Relaxed structures: I41/amd Sn(100) on Pm-3m ScRh3(100)

5 cells of Sn(100) on 6 of ScRh3(100), with [01-2] along [012]; the film is strained by +1.4% and −3.6% in the plane and +1.5% along its normal. The learned potential PET-MAD placed the film on the substrate, for up to three pairs of terminations. DFT then relaxed up to 6 Å on each side of the interface, with the rest of the substrate held and the rest of the film rigid, and the same atoms of each slab alone.

The interface (Rh54Sc18Sn40), relaxed in r2SCAN+rVV10:
112
Lattice="3.8909 7.7817 0 -7.7817 7.7817 0 0 0 34.56" pbc="T T F"
Rh -1.944 1.946 6.996
Sc -3.888 3.891 6.97
Sc 0.003 3.891 6.97
Rh -5.835 5.836 6.996
Rh -1.944 5.836 6.996
Rh 1.947 5.836 6.996
Sc -7.779 7.782 6.97
Sc -3.888 7.782 6.97
Sc 0.003 7.782 6.97
Rh -5.835 9.727 6.996
Rh -1.944 9.727 6.996
Sc -3.888 11.673 6.97
Rh 0 1.946 8.88
Rh -1.945 3.89 8.88
Rh 1.946 3.89 8.88
Rh -3.891 5.837 8.88
Rh 0 5.837 8.88
Rh -5.836 7.781 8.88
Rh -1.945 7.781 8.88
Rh 1.946 7.781 8.88
Rh -3.891 9.728 8.88
Rh 0 9.728 8.88
Rh -1.945 11.672 8.88
Rh -3.891 13.619 8.88
Sc -0.002 0.003 10.825
Rh -1.946 1.947 10.807
Sc -3.893 3.894 10.825
Sc -0.002 3.894 10.825
Rh -5.837 5.838 10.807
Rh -1.946 5.838 10.807
Rh 1.944 5.838 10.807
Sc -3.893 7.784 10.825
Sc -0.002 7.784 10.825
Rh -5.837 9.729 10.807
Rh -1.946 9.729 10.807
Sc -3.893 11.675 10.825
Rh 0.002 1.941 12.761
Rh -1.946 3.893 12.752
Rh -3.893 5.845 12.761
Rh -0.002 5.856 12.757
Rh -5.837 7.783 12.754
Rh -1.941 7.785 12.761
Rh 1.94 7.782 12.76
Rh -3.891 9.729 12.761
Rh 0 9.712 12.758
Rh -5.825 11.676 12.75
Rh -1.958 11.672 12.75
Rh -3.892 13.62 12.76
Sc 0.045 3.92 14.625
Sc -0.046 11.65 14.627
Rh -1.942 1.944 14.695
Rh -1.95 5.843 14.697
Rh -5.834 5.856 14.709
Rh 1.942 5.855 14.711
Sc -3.885 7.806 14.676
Sc 0 7.784 14.725
Rh -5.839 9.711 14.711
Rh -1.944 9.712 14.712
Sc -3.892 11.674 14.702
Sc -3.898 15.542 14.672
Rh -1.945 3.894 16.491
Rh -0.007 1.976 16.559
Rh 1.944 3.892 16.625
Rh -3.886 5.81 16.566
Rh -3.879 9.73 16.636
Rh -1.945 11.675 16.62
Rh -3.904 13.617 16.627
Rh -0.002 5.811 16.664
Rh -5.839 7.783 16.672
Rh -1.962 7.786 16.675
Rh 1.965 7.784 16.675
Rh 0.004 9.759 16.663
Sn 0.129 0.301 18.547
Sn -0.329 3.703 18.517
Sn -3.551 4.085 18.523
Sn 2.013 5.741 18.521
Sn -4.014 7.503 18.543
Sn -2.004 9.835 18.521
Sn -5.354 10.209 18.712
Sn -2.408 13.163 18.695
Sn -1.093 6.674 18.855
Sn 1.093 8.893 18.856
Sn 1.964 5.994 21.521
Sn -1.943 9.595 21.522
Sn -0.359 3.33 21.581
Sn -3.504 4.48 21.583
Sn -4.286 7.58 21.597
Sn -7.366 8.011 21.599
Sn -5.096 10.702 21.641
Sn -2.654 12.678 21.632
Sn -1.1 6.397 21.725
Sn 1.124 9.197 21.724
Sn -0.406 3.704 24.662
Sn -3.466 4.1 24.663
Sn 1.981 5.656 24.663
Sn -1.185 6.817 24.662
Sn -4.245 7.213 24.663
Sn -7.41 8.373 24.662
Sn 1.203 8.769 24.663
Sn -1.963 9.93 24.662
Sn -5.023 10.325 24.663
Sn -2.741 13.042 24.662
Sn -0.357 3.368 27.628
Sn -3.508 4.445 27.629
Sn 1.939 6.002 27.629
Sn -1.135 6.481 27.628
Sn -4.286 7.558 27.629
Sn -7.361 8.037 27.628
Sn 1.161 9.114 27.629
Sn -1.913 9.593 27.628
Sn -5.064 10.671 27.629
Sn -2.692 12.706 27.628

The strained slab of I41/amd Sn(100) alone (Sn40), relaxed in r2SCAN+rVV10:
40
Lattice="3.8909 7.7817 0 -7.7817 7.7817 0 0 0 22.4" pbc="T T F"
Sn -0.366 3.423 6.702
Sn -3.498 4.392 6.7
Sn 1.95 5.949 6.699
Sn -1.144 6.535 6.702
Sn -4.276 7.505 6.699
Sn -7.37 8.092 6.701
Sn 1.171 9.062 6.699
Sn -1.923 9.648 6.702
Sn -5.054 10.618 6.699
Sn -2.7 12.761 6.702
Sn -0.376 3.572 9.676
Sn -3.486 4.244 9.675
Sn 1.962 5.801 9.674
Sn -1.154 6.685 9.676
Sn -4.264 7.357 9.675
Sn -7.379 8.241 9.676
Sn 1.183 8.913 9.675
Sn -1.932 9.797 9.676
Sn -5.042 10.47 9.675
Sn -2.711 12.91 9.676
Sn -0.399 3.709 12.684
Sn -3.459 4.105 12.685
Sn 1.988 5.661 12.685
Sn -1.177 6.822 12.684
Sn -4.237 7.218 12.685
Sn -7.403 8.378 12.684
Sn 1.21 8.774 12.685
Sn -1.956 9.934 12.684
Sn -5.016 10.33 12.685
Sn -2.734 13.047 12.684
Sn -0.35 3.373 15.65
Sn -1.128 6.485 15.65
Sn -7.353 8.042 15.65
Sn -1.906 9.598 15.65
Sn -2.684 12.711 15.65
Sn -3.501 4.45 15.65
Sn 1.947 6.006 15.65
Sn -4.279 7.563 15.65
Sn 1.168 9.119 15.65
Sn -5.057 10.675 15.65

The interface (Rh54Sc18Sn40), relaxed in r2SCAN+rVV10:
112
Lattice="3.8909 7.7817 0 -7.7817 7.7817 0 0 0 34.56" pbc="T T F"
Rh 0.002 1.945 6.872
Rh -1.943 3.884 6.873
Rh -3.889 5.836 6.872
Rh 0.002 5.836 6.872
Rh -5.834 7.775 6.873
Rh -1.943 7.775 6.873
Rh 1.948 7.775 6.873
Rh -3.889 9.727 6.872
Rh 0.002 9.727 6.872
Rh -5.834 11.666 6.873
Rh -1.943 11.666 6.873
Rh -3.889 13.618 6.872
Rh -1.944 1.944 8.699
Sc -3.889 3.893 8.725
Sc 0.002 3.893 8.725
Rh -5.835 5.835 8.699
Rh -1.945 5.835 8.699
Rh 1.946 5.835 8.699
Sc -7.779 7.784 8.725
Sc -3.889 7.784 8.725
Sc 0.002 7.784 8.725
Rh -5.835 9.726 8.699
Rh -1.944 9.726 8.699
Sc -3.889 11.675 8.725
Rh 0.001 1.944 10.646
Rh -1.945 3.887 10.646
Rh -3.889 5.835 10.646
Rh 0.001 5.835 10.646
Rh -5.836 7.778 10.646
Rh -1.945 7.778 10.646
Rh 1.946 7.778 10.646
Rh -3.889 9.726 10.646
Rh 0.002 9.726 10.646
Rh -5.836 11.668 10.646
Rh -1.945 11.668 10.646
Rh -3.889 13.617 10.646
Sc 0.001 3.889 12.583
Rh -1.947 5.835 12.576
Rh 1.946 5.84 12.579
Sc -7.78 7.782 12.59
Sc -3.89 7.78 12.582
Sc 0 7.779 12.59
Rh -5.833 9.724 12.576
Rh -1.942 9.723 12.583
Rh 1.946 9.719 12.579
Sc -3.885 11.673 12.585
Sc -0.004 11.669 12.585
Rh -1.947 13.617 12.583
Rh -0.004 1.945 14.534
Rh -1.965 3.888 14.506
Rh 0.006 5.833 14.534
Rh -3.909 5.858 14.527
Rh -5.84 7.784 14.538
Rh -1.94 7.776 14.539
Rh -3.87 9.702 14.527
Rh 0.005 9.715 14.538
Rh -5.815 11.672 14.506
Rh -1.944 11.67 14.542
Rh -3.893 13.626 14.537
Rh 1.947 7.78 14.557
Sc 0.001 3.891 16.243
Sc -0.029 0.028 16.319
Sc 0.033 7.749 16.319
Sc -3.891 7.782 16.343
Sc -3.856 11.643 16.279
Sc -0.033 11.697 16.278
Rh -1.971 5.811 16.543
Rh -5.811 9.751 16.541
Rh -1.977 1.998 16.619
Rh 1.982 5.781 16.62
Rh -5.872 5.885 16.613
Rh -1.906 9.674 16.617
Sn 1.624 3.663 18.648
Sn -0.071 9.879 18.646
Sn -3.808 13.468 18.646
Sn -1.614 4.123 18.652
Sn -1.994 7.433 18.678
Sn -5.777 8.138 18.68
Sn -4.407 5.407 18.777
Sn -3.358 10.171 18.785
Sn -0.928 1.115 18.92
Sn 0.945 6.679 18.92
Sn 1.617 3.337 21.641
Sn -1.599 4.463 21.643
Sn 0.012 9.562 21.627
Sn -3.885 13.799 21.626
Sn -4.657 4.899 21.698
Sn -2.347 7.557 21.658
Sn -5.419 8.024 21.66
Sn -3.104 10.685 21.702
Sn -0.814 1.448 21.782
Sn 0.832 6.352 21.782
Sn -0.746 0.981 24.715
Sn 1.536 3.698 24.714
Sn -1.524 4.094 24.715
Sn -4.689 5.254 24.714
Sn 0.758 6.811 24.714
Sn -2.302 7.207 24.715
Sn -5.467 8.367 24.714
Sn -0.02 9.923 24.714
Sn -3.08 10.319 24.715
Sn -3.859 13.432 24.715
Sn -0.787 1.326 27.681
Sn 1.585 3.362 27.68
Sn -1.565 4.439 27.681
Sn -4.64 4.918 27.68
Sn 0.807 6.474 27.68
Sn -2.344 7.552 27.681
Sn -5.418 8.031 27.68
Sn 0.029 9.587 27.68
Sn -3.122 10.664 27.681
Sn -3.9 13.777 27.681
